Relaxed surfaces of Hg8TiZn3Te12 (P1)

Miller indices refer to the conventional cell with roughly a = 7.8 Å, b = 10.1 Å, c = 10.1 Å, alpha = 95.6°, beta = 97.6°, gamma = 82.4°. A slab's termination, or an adsorbate's site, needn't be the most stable one. Unless it was free, the lattice is the bulk crystal's, which may come from another functional.

A (-111) slab (32 Hg, 48 Te, 4 Ti and 12 Zn atoms, net moment 0.5 μB), relaxed in r2SCAN+rVV10 with the first 54 atoms held:
96
Lattice="11.9647 0 0 -4.259 12.8946 0 0 0 34.9128" pbc="T T F"
Te -0.647 8.37 11.859
Hg 5.354 4.763 11.989
Te 7.004 7.043 12.275
Hg 0.979 3.344 12.446
Te 2.763 5.515 12.827
Zn 8.724 1.955 12.885
Zn 4.518 0.524 13.265
Te 10.332 4.02 13.291
Te 6.221 2.537 13.508
Hg 7.937 11.983 13.645
Te 2.064 1.213 13.958
Hg 3.656 10.597 14.117
Te 5.339 12.845 14.349
Hg -0.665 9.166 14.574
Te 1.033 11.417 14.804
Hg 7.032 7.772 15.01
Ti 2.741 6.326 15.432
Te -3.222 9.968 15.45
Zn -1.546 4.856 15.804
Te 4.413 8.481 15.844
Te 0.135 6.894 16.079
Hg 6.209 3.438 16.176
Te 8 5.59 16.521
Hg 1.877 1.999 16.664
Te 3.607 4.231 16.955
Hg 9.608 0.624 17.085
Te -0.707 2.904 17.371
Hg 0.974 12.1 17.542
Te 7.017 1.376 17.923
Zn -3.246 10.711 17.981
Zn 4.513 9.279 18.361
Te -1.638 12.775 18.387
Te 6.216 11.292 18.604
Hg 0.227 7.844 18.741
Te 2.059 9.969 19.054
Hg 7.91 6.458 19.213
Te -2.372 8.706 19.445
Hg 3.589 5.027 19.67
Te 5.287 7.278 19.899
Hg -0.678 3.632 20.106
Ti 6.995 2.187 20.528
Te 1.032 5.828 20.546
Zn 2.708 0.717 20.9
Te 8.667 4.342 20.94
Te 4.389 2.755 21.175
Hg 6.204 12.194 21.271
Te 0.289 1.451 21.617
Hg 1.872 10.755 21.76
Te 7.861 0.092 22.051
Hg -2.362 9.379 22.18
Te -0.712 11.659 22.467
Hg 5.227 7.961 22.638
Te 7.012 10.131 23.019
Zn 1.008 6.571 23.077
Hg 3.629 0.751 7.139
Te -1.191 9.852 7.789
Te 5.939 8.233 8.156
Hg 8.663 8.227 8.211
Te 2.01 6.751 8.292
Zn 4.519 6.105 8.648
Te 9.939 5.486 8.765
Zn 0.499 4.768 8.986
Te 5.152 3.725 9.311
Hg 7.854 3.817 9.271
Te 1.453 2.527 9.735
Hg 11.38 0.758 10.154
Te 8.674 1.22 10.327
Ti -1.395 10.483 10.311
Zn 6.211 9.002 10.649
Hg 2.568 11.931 10.669
Te -0.013 12.792 10.71
Te 7.936 11.037 10.937
Hg 1.899 7.486 10.981
Hg 9.578 6.121 11.548
Te 3.778 9.612 11.473
Zn 8.766 5.009 23.513
Te 2.615 8.635 23.483
Te -1.52 7.116 23.657
Hg 4.352 3.398 23.929
Te 6.242 5.723 24.062
Hg -0.361 1.845 24.365
Te 1.667 4.351 24.39
Hg 7.705 1.082 24.752
Hg -0.49 12.347 25.226
Te 9.448 3.242 25.282
Ti 6.984 11.035 25.593
Te 5.238 1.719 25.895
Hg -1.522 8.731 25.91
Te 1.004 0.087 26.045
Zn 2.75 9.609 25.979
Te 4.48 11.615 26.143
Hg 6.072 7.403 26.227
Hg 2.605 5.934 26.272
Te 0.423 10.312 26.963
Te 7.981 9.139 27.231
Te 3.733 7.793 27.742

A (-111) slab (32 Hg, 48 Te, 4 Ti and 12 Zn atoms, net moment 0.4 μB), relaxed in r2SCAN+rVV10 with the first 54 atoms held:
96
Lattice="11.9647 0 0 -4.259 12.8946 0 0 0 34.9546" pbc="T T F"
Te 3.746 9.729 11.883
Hg 9.588 6.138 12.026
Te -0.647 8.37 12.317
Hg 5.354 4.763 12.446
Te 7.004 7.043 12.732
Hg 0.979 3.344 12.903
Zn 8.724 1.955 13.342
Te 2.763 5.515 13.285
Zn 4.518 0.524 13.723
Te 10.332 4.02 13.748
Te 6.221 2.537 13.965
Hg 7.937 11.983 14.103
Te 2.064 1.213 14.416
Hg 3.656 10.597 14.574
Te 5.339 12.845 14.806
Hg -0.665 9.166 15.032
Te 1.033 11.417 15.261
Hg 7.032 7.772 15.467
Ti 2.741 6.326 15.889
Te -3.222 9.968 15.907
Zn -1.546 4.856 16.261
Te 4.413 8.481 16.302
Te 0.135 6.894 16.536
Hg 6.209 3.438 16.633
Te 8 5.59 16.979
Hg 1.877 1.999 17.122
Te 3.607 4.231 17.413
Hg 9.608 0.624 17.542
Te -0.707 2.904 17.828
Hg 0.974 12.1 17.999
Te 7.017 1.376 18.38
Zn -3.246 10.711 18.438
Zn 4.513 9.279 18.819
Te -1.638 12.775 18.844
Te 6.216 11.292 19.061
Hg 0.227 7.844 19.199
Te 2.059 9.969 19.512
Hg 7.91 6.458 19.67
Te -2.372 8.706 19.902
Hg 3.589 5.027 20.128
Te 5.287 7.278 20.357
Hg -0.678 3.632 20.563
Ti 6.995 2.187 20.985
Te 1.032 5.828 21.003
Zn 2.708 0.717 21.357
Te 8.667 4.342 21.398
Te 4.389 2.755 21.632
Hg 6.204 12.194 21.729
Te 0.289 1.451 22.075
Hg 1.872 10.755 22.217
Te 7.861 0.092 22.509
Hg -2.362 9.379 22.638
Te -0.712 11.659 22.924
Hg 5.227 7.961 23.095
Te 3.15 10.87 7.59
Hg 4.067 0.648 7.694
Hg 0.628 10.186 7.798
Te -2.017 10.033 8.175
Te 6.005 8.323 8.571
Hg 8.621 7.541 8.739
Te 1.948 6.811 8.774
Zn 4.508 6.276 9.059
Te 9.973 5.199 9.296
Zn 0.644 4.734 9.465
Te 5.085 3.869 9.724
Hg 7.78 3.554 9.81
Hg 2.472 11.651 10.137
Te 1.506 2.458 10.194
Hg 11.295 0.89 10.57
Te 8.596 1.076 10.844
Ti -1.545 10.494 10.825
Zn 6.133 8.985 11.125
Te 0.075 12.613 11.2
Te 7.814 11.077 11.41
Hg 1.999 7.584 11.498
Te 6.993 10.149 23.437
Zn 0.984 6.425 23.615
Te 2.572 8.59 23.786
Zn 8.615 5.101 24.024
Te -1.539 7.119 24.093
Hg 4.431 3.83 24.514
Te 6.251 5.945 24.749
Hg 0.098 2.503 24.775
Te 1.855 4.638 25.245
Hg 7.761 1.227 25.324
Te 9.543 3.298 25.65
Hg -0.475 12.381 25.725
Ti 6.955 11.049 25.99
Zn 2.644 9.733 26.142
Te 0.94 0.101 26.207
Te 5.218 1.772 26.239
Hg -1.658 8.84 26.346
Te 4.445 11.622 26.538
Hg 4.236 7.722 26.99
Te 7.666 8.934 27.23
Te 0.427 10.256 27.375

A (010) slab (32 Hg, 48 Te, 4 Ti and 12 Zn atoms), relaxed in r2SCAN+rVV10 with the first 54 atoms held:
96
Lattice="11.9647 0 0 3.4568 13.1303 0 0 0 34.9868" pbc="T T F"
Hg 13.07 5.38 12.311
Hg 8.816 11.945 12.311
Te 6.083 3.9 12.555
Te 13.794 10.465 12.555
Hg 9.593 0.008 13.113
Hg 5.339 6.573 13.113
Te 10.479 5.203 13.423
Te 6.225 11.768 13.423
Hg 1.96 1.294 13.922
Hg 9.671 7.86 13.922
Te 7.009 0.03 14.261
Te 2.755 6.595 14.261
Zn 6.17 2.477 14.789
Zn 13.88 9.042 14.789
Te 11.323 1.189 15.029
Te 7.069 7.754 15.029
Ti 10.457 3.693 15.695
Ti 6.203 10.258 15.695
Te 3.751 2.382 15.81
Te 11.462 8.948 15.81
Te 7.851 3.548 16.544
Te 3.597 10.114 16.544
Hg 2.783 4.931 16.551
Hg 10.494 11.496 16.551
Hg 7.051 6.149 17.359
Hg 14.762 12.714 17.359
Te 12.129 4.731 17.628
Te 7.875 11.296 17.628
Hg 3.661 0.841 18.181
Hg 11.372 7.406 18.181
Te 4.494 5.974 18.533
Te 12.205 12.539 18.533
Hg 7.942 2.08 18.96
Hg 3.688 8.646 18.96
Te 1.038 0.824 19.25
Te 8.749 7.39 19.25
Zn 12.229 3.28 19.834
Zn 7.975 9.846 19.834
Te 5.344 2.078 20.072
Te 13.055 8.643 20.072
Zn 4.47 4.478 20.705
Zn 12.18 11.043 20.705
Te 9.775 3.177 20.806
Te 5.521 9.742 20.806
Te 1.967 4.361 21.55
Hg 8.689 5.695 21.507
Te 9.678 10.926 21.55
Hg 4.435 12.26 21.507
Hg 5.354 0.379 22.32
Hg 13.065 6.944 22.32
Te 6.078 5.465 22.564
Te 13.789 12.03 22.564
Hg 9.588 1.572 23.122
Hg 5.334 8.138 23.122
Te 4.229 4.14 8.38
Te 11.94 10.705 8.38
Hg 12.223 3.682 8.458
Hg 7.968 10.247 8.458
Hg 6.722 4.953 8.585
Hg 14.432 11.519 8.585
Te 9.13 5.896 9.095
Te 4.876 12.461 9.095
Hg 7.816 0.011 9.636
Hg 3.562 6.576 9.636
Te 5.114 0.328 9.889
Te 12.825 6.893 9.889
Zn 12.304 1.48 10.104
Zn 8.05 8.044 10.104
Te 9.764 1.655 10.736
Zn 4.559 2.769 10.686
Te 5.51 8.22 10.736
Zn 12.27 9.334 10.686
Hg 8.672 4.294 11.515
Hg 4.418 10.86 11.515
Te 2.035 2.796 11.579
Te 9.746 9.361 11.579
Te 2.729 0.261 23.369
Te 10.44 6.827 23.368
Hg 1.972 2.992 24.12
Hg 9.683 9.558 24.12
Te 7.007 1.589 24.225
Te 2.753 8.154 24.225
Zn 6.166 4.065 24.825
Zn 13.877 10.63 24.825
Te 11.313 2.661 25.094
Te 7.059 9.225 25.095
Ti 10.386 5.132 25.491
Ti 6.132 11.697 25.492
Te 3.857 3.746 26.034
Hg 2.206 5.916 25.969
Te 11.568 10.311 26.034
Hg 9.917 12.482 25.968
Te 7.992 5.181 26.339
Te 3.738 11.746 26.339
Te 11.789 6.405 27.224
Te 7.535 12.97 27.224

A (11-1) slab (16 Hg, 24 Te, 2 Ti and 6 Zn atoms, net moment 2 μB), relaxed in r2SCAN+rVV10 with the first 20 atoms held:
48
Lattice="11.9647 0 0 4.2489 11.1886 0 0 0 25.4656" pbc="T T F"
Te 12.259 4.194 10.426
Te 2.626 0.604 10.523
Hg 12.169 7.004 10.745
Zn 2.713 3.238 10.798
Hg 9.486 10.744 10.79
Te 7.866 4.029 11.843
Te 5.291 7.959 11.869
Te 10.48 0.19 11.963
Hg 10.468 2.992 12.243
Hg 7.848 6.831 12.237
Zn 5.267 10.571 12.236
Te 3.552 3.86 13.223
Te 6.323 0.054 13.355
Te 12.926 7.705 13.385
Hg 3.581 6.652 13.687
Zn 13.026 10.327 13.697
Hg 6.136 2.843 13.755
Te 6.141 11.077 14.666
Te 11.276 3.733 14.842
Te 8.648 7.264 14.928
Te 11.108 0.69 7.148
Te 6.101 8.164 7.275
Te 8.459 4.565 7.615
Hg 5.616 10.687 8.293
Hg 10.808 3.085 8.368
Zn 8.031 7.013 8.458
Te 13.662 7.999 8.622
Te 7.043 0.837 8.977
Te 4.454 4.287 9.095
Hg 4.28 7.208 9.283
Hg 13.922 10.672 9.34
Ti 6.896 3.391 9.407
Te 9.535 7.97 10.307
Hg 1.865 2.698 15.216
Ti 11.253 6.395 15.163
Hg 8.746 10.159 15.287
Hg 4.069 9.662 15.922
Te 9.591 0.078 16.047
Zn 6.719 5.854 15.972
Te 7.253 3.381 16.306
Te 4.447 6.984 16.442
Hg 11.94 9.69 17.217
Zn 5.196 2.177 17.254
Hg 2.131 5.478 17.496
Te 11.809 6.952 17.789
Te 2.788 2.864 17.892
Te 9.468 10.832 17.898
Hg 10.85 3.206 18.332

A (001) slab (32 Hg, 48 Te, 4 Ti and 12 Zn atoms), relaxed in r2SCAN+rVV10 with the first 56 atoms held:
96
Lattice="11.9682 0 0 -3.4616 13.1311 0 0 0 34.7586" pbc="T T F"
Te 5.06 2.981 11.616
Te 9.313 9.546 11.616
Te 9.206 1.831 12.325
Te 1.491 8.396 12.325
Hg 4.015 0.465 12.354
Hg 8.268 7.03 12.354
Hg 0.577 5.834 13.104
Hg 4.831 12.399 13.104
Te 1.348 0.665 13.276
Te 5.602 7.23 13.276
Hg 4.913 4.558 13.948
Hg -2.802 11.124 13.948
Te 10.005 5.996 14.325
Te 2.29 12.561 14.325
Hg 9.153 3.327 14.722
Hg 1.438 9.893 14.722
Te 2.3 4.657 15.029
Te 6.554 11.223 15.029
Ti 1.504 2.109 15.605
Ti 5.757 8.674 15.605
Te 6.579 3.338 15.88
Te -1.136 9.904 15.88
Zn 5.766 0.908 16.515
Zn -1.949 7.473 16.515
Te 10.949 2.247 16.633
Te 3.234 8.813 16.633
Te 3.28 1.003 17.403
Hg 2.254 6.267 17.355
Te 7.533 7.569 17.403
Hg 6.508 12.833 17.355
Hg 6.609 5.002 18.173
Hg -1.106 11.568 18.173
Te -0.361 6.467 18.38
Te 3.892 13.033 18.38
Hg 10.864 3.804 18.99
Hg 3.15 10.37 18.99
Te 4.014 5.2 19.283
Te 8.268 11.765 19.283
Hg 3.225 2.535 19.793
Hg 7.479 9.101 19.793
Te 8.272 3.779 20.091
Te 0.557 10.344 20.091
Zn 7.488 1.32 20.607
Zn -0.227 7.885 20.607
Te 0.605 2.551 20.863
Te 4.858 9.117 20.863
Zn 11.694 0.13 21.443
Zn 3.979 6.695 21.443
Te 5.054 1.416 21.621
Te 9.308 7.981 21.621
Te 9.201 0.266 22.33
Te 1.486 6.831 22.33
Hg 8.262 5.465 22.359
Hg 0.547 12.031 22.359
Hg 0.572 4.268 23.109
Hg 4.825 10.834 23.109
Te 7.121 1.642 8.297
Hg 3.316 2.109 8.273
Te -0.594 8.208 8.297
Hg 7.57 8.675 8.273
Hg 9.66 1.003 8.567
Hg 1.945 7.569 8.567
Te 0.15 0.228 9.137
Te 4.403 6.793 9.137
Hg -1.32 5.834 9.594
Hg 2.933 12.4 9.594
Te 7.965 5.493 9.933
Te 0.25 12.058 9.933
Hg 3.223 4.472 10.162
Hg 7.476 11.038 10.162
Zn 7.531 3.006 10.617
Zn -0.184 9.572 10.617
Te 0.531 4.113 10.772
Te 4.784 10.678 10.772
Zn -0.261 1.595 11.425
Zn 3.992 8.16 11.425
Te 5.571 5.601 23.227
Te -2.144 12.166 23.227
Hg 4.857 2.865 24.125
Hg 9.11 9.431 24.125
Te 9.974 4.313 24.246
Te 2.259 10.878 24.246
Hg 9.101 1.512 24.931
Hg 1.386 8.078 24.931
Te 2.258 3.215 25.114
Te 6.511 9.781 25.114
Ti 1.438 0.684 25.404
Ti 5.691 7.25 25.404
Zn 9.492 6.383 25.74
Zn 1.777 12.949 25.74
Te 6.619 1.944 26.08
Te -1.096 8.51 26.08
Te 11.135 0.521 26.543
Te 3.42 7.087 26.543
Te 7.274 6.055 27.002
Te -0.441 12.62 27.002

A (011) slab (32 Hg, 48 Te, 4 Ti and 12 Zn atoms), relaxed in r2SCAN+rVV10 with the first 32 atoms held:
96
Lattice="15.0216 0 0 -2.7417 15.4036 0 0 0 26.2064" pbc="T T F"
Te 13.655 2.446 11.846
Te 5.523 6.318 11.765
Te 12.284 10.148 11.846
Te 4.152 14.019 11.765
Hg 10.877 1.88 11.855
Hg 2.761 5.77 11.868
Hg 9.506 9.582 11.855
Hg 1.39 13.472 11.868
Te 2.755 0.531 12.025
Hg 6.84 3.83 11.976
Hg 13.64 7.678 11.998
Te 1.384 8.232 12.025
Hg 5.469 11.532 11.976
Hg 12.27 15.38 11.998
Te 9.604 4.399 12.061
Te 8.233 12.101 12.061
Hg 6.147 7.692 14.146
Hg 4.776 15.394 14.146
Te 10.321 0.369 14.174
Zn 3.366 1.895 14.186
Te 5.978 2.375 14.243
Hg -0.683 3.848 14.202
Te 2.121 4.223 14.15
Zn 10.271 5.785 14.209
Te 8.95 8.071 14.174
Zn 1.995 9.597 14.186
Te 4.607 10.076 14.243
Hg -2.053 11.55 14.202
Te 0.75 11.924 14.15
Zn 8.9 13.487 14.209
Te 12.873 6.268 14.31
Te 11.502 13.969 14.31
Te 2.898 0.461 7.165
Te 13.505 2.482 7.247
Te 9.673 4.292 7.162
Te 1.527 8.163 7.165
Te 12.134 10.184 7.247
Te 8.302 11.994 7.162
Te 5.424 6.422 7.328
Te 4.053 14.124 7.328
Hg 0.232 0.424 7.954
Zn 11.038 2.274 8.024
Hg 7.021 4.257 7.984
Zn 2.942 6.181 8.032
Hg -1.139 8.126 7.954
Zn 9.667 9.976 8.024
Hg 5.65 11.959 7.984
Zn 1.572 13.882 8.032
Ti 14.315 3.788 9.534
Te 2.009 4.307 9.542
Zn 6.119 7.646 9.536
Ti 12.944 11.49 9.534
Te 0.638 12.009 9.542
Zn 4.748 15.348 9.536
Te 10.11 0.422 9.567
Hg 3.419 1.808 9.571
Hg 10.181 5.64 9.565
Te 8.74 8.124 9.567
Hg 2.048 9.51 9.571
Hg 8.81 13.342 9.565
Te 6.216 2.251 9.728
Te 12.978 6.153 9.718
Te 4.845 9.953 9.728
Te 11.607 13.855 9.718
Te 2.592 0.436 16.249
Te 1.222 8.138 16.249
Te 9.509 4.313 16.277
Te 8.138 12.015 16.277
Te 13.689 2.227 16.407
Te 5.43 6.134 16.396
Te 12.318 9.929 16.407
Te 4.059 13.836 16.396
Ti 6.801 3.778 16.496
Zn 13.635 7.624 16.486
Ti 5.43 11.48 16.496
Zn 12.264 15.326 16.486
Hg 10.872 1.816 16.579
Hg 2.612 5.662 16.576
Hg 9.501 9.518 16.579
Hg 1.241 13.364 16.576
Hg 7.724 0.382 18.125
Hg 3.551 2.31 18.052
Hg -0.487 4.216 18.105
Hg 10.463 6.209 18.072
Hg 6.354 8.084 18.125
Hg 2.181 10.012 18.052
Hg -1.857 11.918 18.105
Hg 9.093 13.911 18.072
Te 13.124 6.489 18.784
Te 11.753 14.19 18.784
Te 6.191 2.565 18.885
Te 4.82 10.267 18.885
Te 10.32 0.613 19.044
Te 2.1 4.454 19.043
Te 8.949 8.314 19.044
Te 0.73 12.156 19.043

A (111) slab (32 Hg, 48 Te, 4 Ti and 12 Zn atoms, net moment 0.3 μB), relaxed in r2SCAN+rVV10 with the first 56 atoms held:
96
Lattice="11.9682 0 0 4.259 12.8924 0 0 0 35.3824" pbc="T T F"
Te 7.487 0.51 11.888
Hg 1.452 4.051 11.988
Te 3.117 1.782 12.26
Hg 9.084 5.51 12.445
Te 10.807 3.275 12.746
Hg 4.806 6.847 12.901
Te 6.543 4.665 13.341
Zn 12.491 8.334 13.278
Te 2.14 6.258 13.638
Zn 8.285 9.733 13.674
Te 9.998 7.731 13.943
Hg 4.023 11.132 14.104
Te 5.852 9.007 14.388
Hg 11.662 12.555 14.582
Te 13.371 10.311 14.791
Hg 3.148 1.052 14.997
Te 9.069 11.684 15.257
Hg 10.761 2.485 15.463
Te 0.553 0.315 15.85
Zn 6.558 3.897 15.869
Ti 2.295 5.361 16.227
Te 8.146 1.815 16.264
Te 4.071 3.268 16.503
Hg 9.945 6.814 16.616
Te 11.74 4.65 16.983
Hg 5.705 8.192 17.083
Te 7.371 5.923 17.355
Hg 13.337 9.651 17.541
Te 3.092 7.415 17.842
Hg 9.06 10.988 17.996
Te 10.796 8.806 18.436
Zn 4.777 12.474 18.373
Te 6.393 10.398 18.733
Zn 8.279 0.981 18.77
Te 14.251 11.872 19.038
Hg 4.017 2.38 19.199
Te 5.846 0.255 19.484
Hg 11.656 3.803 19.678
Te 1.397 1.559 19.887
Hg 7.401 5.193 20.092
Te 9.063 2.932 20.352
Hg 3.046 6.625 20.558
Te 4.806 4.456 20.946
Zn 10.811 8.038 20.964
Ti 6.549 9.501 21.323
Te 12.399 5.956 21.359
Te 8.325 7.408 21.598
Hg 14.198 10.955 21.711
Te 4.025 8.791 22.079
Hg 9.958 12.332 22.178
Te 11.624 10.063 22.45
Hg 1.364 0.899 22.636
Te 7.345 11.556 22.937
Hg 9.054 2.236 23.092
Te 10.791 0.054 23.532
Zn 4.771 3.723 23.468
Hg 15.237 10.992 8.05
Te 2.588 0.562 8.171
Hg 12.055 1.351 8.421
Hg 10.201 12.74 8.464
Te 9.383 1.805 8.586
Te 5.784 3.48 8.778
Zn 8.242 4.139 9.102
Te 1.629 4.561 9.136
Zn 4.128 5.34 9.417
Te 9.444 6.313 9.681
Hg 12.694 6.979 9.813
Hg 7.233 7.84 10.107
Te 4.533 7.758 10.174
Zn 6.518 12.749 10.632
Hg 10.634 10.922 10.789
Te 12.928 9.421 10.852
Ti 10 1.189 11.175
Te 7.97 10.492 11.161
Te 4.056 12.095 11.425
Hg 5.646 2.691 11.49
Te 6.366 1.614 23.793
Te 2.245 3.165 24.033
Zn 12.48 5.244 23.956
Te 9.997 4.489 24.483
Hg 7.96 6.642 24.517
Hg 3.87 7.8 24.99
Te 5.528 5.546 25.157
Hg 11.528 9.142 25.185
Te 13.244 7.003 25.667
Hg 7.189 10.507 25.749
Zn 15.081 12.069 26.07
Te 9.033 8.514 26.224
Ti 6.478 0.647 26.337
Hg 1.97 1.604 26.307
Te 4.597 9.998 26.545
Te 12.472 11.596 26.473
Hg 9.782 2.733 26.651
Te 8.335 12.846 27.139
Te 7.172 2.724 27.613
Te 11.662 1.08 27.723

A (110) slab (32 Hg, 48 Te, 4 Ti and 12 Zn atoms), relaxed in r2SCAN+rVV10 with the first 32 atoms held:
96
Lattice="11.9682 0 0 0.0113 20.254 0 0 0 26.847" pbc="T T F"
Hg 1.444 1.846 11.648
Hg 7.49 6.841 11.65
Hg 1.45 11.973 11.648
Hg 7.496 16.968 11.65
Te 10.838 0.703 11.839
Te 4.87 5.786 11.831
Te 10.843 10.83 11.839
Te 4.875 15.913 11.831
Hg 9.172 2.801 12.745
Hg 9.178 12.928 12.745
Hg 3.161 7.83 12.779
Hg 3.166 17.957 12.779
Te 0.568 6.738 12.924
Te 0.574 16.865 12.924
Te 6.559 1.748 13.01
Te 6.565 11.876 13.01
Hg 10.874 8.823 13.837
Hg 10.879 18.95 13.837
Hg 4.836 3.832 13.875
Hg 4.842 13.959 13.875
Te 2.295 2.651 14.224
Te 8.279 7.756 14.204
Te 2.301 12.778 14.224
Te 8.285 17.883 14.204
Hg 0.559 4.758 14.941
Hg 0.564 14.885 14.941
Hg 6.519 9.826 14.961
Hg 6.524 19.953 14.961
Te 9.861 3.878 15.282
Te 3.904 8.844 15.316
Te 9.866 14.005 15.282
Te 3.909 18.971 15.316
Te 9.829 1.475 7.508
Te 4.27 6.69 7.547
Te 9.835 11.602 7.508
Te 4.275 16.817 7.547
Hg 7.408 6.003 7.744
Hg 7.414 16.13 7.744
Hg 11.858 2.83 8.493
Hg 11.864 12.957 8.493
Te 11.348 7.756 8.645
Hg 2.112 7.883 8.599
Te 11.353 17.883 8.645
Hg 2.118 18.011 8.599
Te 5.416 2.615 8.731
Hg 8.106 3.338 8.731
Te 5.422 12.742 8.731
Hg 8.112 13.465 8.731
Zn 4.285 4.909 9.373
Zn 4.291 15.036 9.373
Zn 9.955 9.827 9.554
Zn 9.961 19.954 9.554
Te 7.444 8.988 9.802
Te 7.45 19.115 9.802
Te 1.613 4.172 9.988
Te 1.619 14.299 9.988
Ti 5.692 0.719 10.633
Zn 11.654 6.02 10.554
Ti 5.698 10.846 10.633
Zn 11.659 16.147 10.554
Te 3.163 9.878 10.718
Te 3.168 20.005 10.718
Te 9.295 4.826 10.854
Te 9.301 14.953 10.854
Zn 2.417 0.751 16.09
Zn 8.302 5.877 16.082
Zn 2.422 10.878 16.09
Zn 8.308 16.004 16.082
Te 11.767 0.044 16.214
Te 11.773 10.171 16.214
Te 5.735 5.11 16.254
Te 5.741 15.237 16.254
Ti 9.915 1.866 17.139
Ti 9.921 11.993 17.139
Zn 4.016 6.988 17.246
Zn 4.022 17.115 17.246
Te 1.557 5.956 17.308
Te 1.563 16.083 17.308
Te 7.48 0.765 17.415
Te 7.486 10.892 17.415
Hg 5.362 2.697 17.505
Hg 11.353 7.766 17.481
Hg 5.368 12.824 17.505
Hg 11.359 17.893 17.481
Hg 1.193 3.383 18.405
Hg 1.199 13.51 18.405
Te 3.151 1.461 18.508
Te 9.161 6.508 18.492
Te 3.157 11.588 18.508
Te 9.167 16.635 18.492
Hg 6.999 8.113 18.752
Hg 7.004 18.24 18.752
Te 10.65 2.851 19.39
Te 10.656 12.978 19.39
Te 4.472 8.027 19.522
Te 4.478 18.154 19.522

A (100) slab (32 Hg, 48 Te, 4 Ti and 12 Zn atoms), relaxed in r2SCAN+rVV10 with the first 38 atoms held:
96
Lattice="13.5911 0 0 -0.0051 15.0216 0 0 0 30.0203" pbc="T T F"
Hg 1.168 2.728 12.668
Zn 5.712 2.728 12.666
Hg 10.111 2.746 12.653
Hg 7.961 10.239 12.668
Zn 12.505 10.239 12.666
Hg 3.313 10.257 12.653
Te 7.933 7.436 13.047
Te 1.135 14.947 13.047
Te 5.805 0.131 13.175
Te 3.286 7.492 13.208
Te 12.598 7.642 13.175
Te 10.079 15.002 13.208
Hg 5.651 6.793 14.596
Zn 1.126 6.88 14.572
Hg 10.252 6.881 14.557
Hg 12.444 14.304 14.596
Hg 3.454 14.392 14.557
Zn 7.919 14.391 14.572
Te 5.633 4 14.968
Te 12.426 11.511 14.968
Te 10.262 4.102 15.123
Te 1.07 4.268 15.052
Te 3.464 11.613 15.123
Te 7.863 11.779 15.052
Hg 3.337 3.406 16.507
Hg 7.907 3.418 16.526
Ti 12.503 3.418 16.52
Hg 1.109 10.928 16.526
Ti 5.705 10.929 16.52
Hg 10.13 10.917 16.507
Te 7.96 0.615 16.9
Te 1.162 8.125 16.9
Te 12.596 0.71 17.04
Te 5.798 8.221 17.04
Te 3.254 0.643 17.076
Te 10.047 8.153 17.076
Hg 5.655 0.064 18.444
Hg 12.448 7.575 18.444
Te 10.504 2.902 7.649
Te 3.706 10.413 7.648
Te 0.855 3.018 7.676
Te 7.648 10.529 7.676
Ti 12.489 2.044 8.995
Te 1.127 6.641 9.004
Ti 5.691 9.554 8.994
Te 7.919 14.152 9.004
Te 10.041 6.517 9.164
Te 3.243 14.027 9.164
Hg 2.582 1.629 9.295
Hg 8.635 1.736 9.311
Te 5.787 6.893 9.32
Hg 9.375 9.14 9.294
Hg 1.837 9.246 9.311
Te 12.58 14.404 9.32
Hg 3.362 6.181 10.62
Hg 12.434 6.455 10.582
Hg 10.155 13.692 10.62
Hg 5.636 13.966 10.582
Zn 7.94 6.185 10.694
Zn 1.142 13.696 10.694
Te 3.559 3.399 11.309
Te 12.44 3.512 11.267
Te 7.778 3.571 11.293
Te 10.352 10.91 11.309
Te 5.642 11.022 11.267
Te 0.979 11.081 11.293
Hg 3.444 7.494 18.437
Hg 10.237 15.005 18.438
Zn 7.923 7.488 18.495
Zn 1.125 14.999 18.495
Te 12.292 4.758 18.906
Te 5.494 12.268 18.906
Te 3.473 4.711 19.034
Te 7.557 4.848 18.971
Te 10.266 12.221 19.034
Te 0.759 12.359 18.971
Hg 1.005 3.622 19.829
Hg 7.798 11.133 19.829
Hg 9.86 3.748 19.998
Hg 3.062 11.259 19.999
Zn 5.516 3.964 20.611
Zn 12.309 11.474 20.611
Te 1.651 1.138 20.847
Te 8.444 8.648 20.847
Te 5.533 1.31 20.997
Te 12.326 8.82 20.997
Zn 7.978 1.267 21.068
Te 10.436 1.259 21.078
Zn 1.18 8.777 21.068
Te 3.638 8.77 21.078
Hg 6.609 7.062 21.968
Hg 13.402 14.573 21.967
Hg 9.938 5.726 22.222
Hg 3.14 13.237 22.222
Te 5.333 5.021 22.955
Te 12.125 12.532 22.955
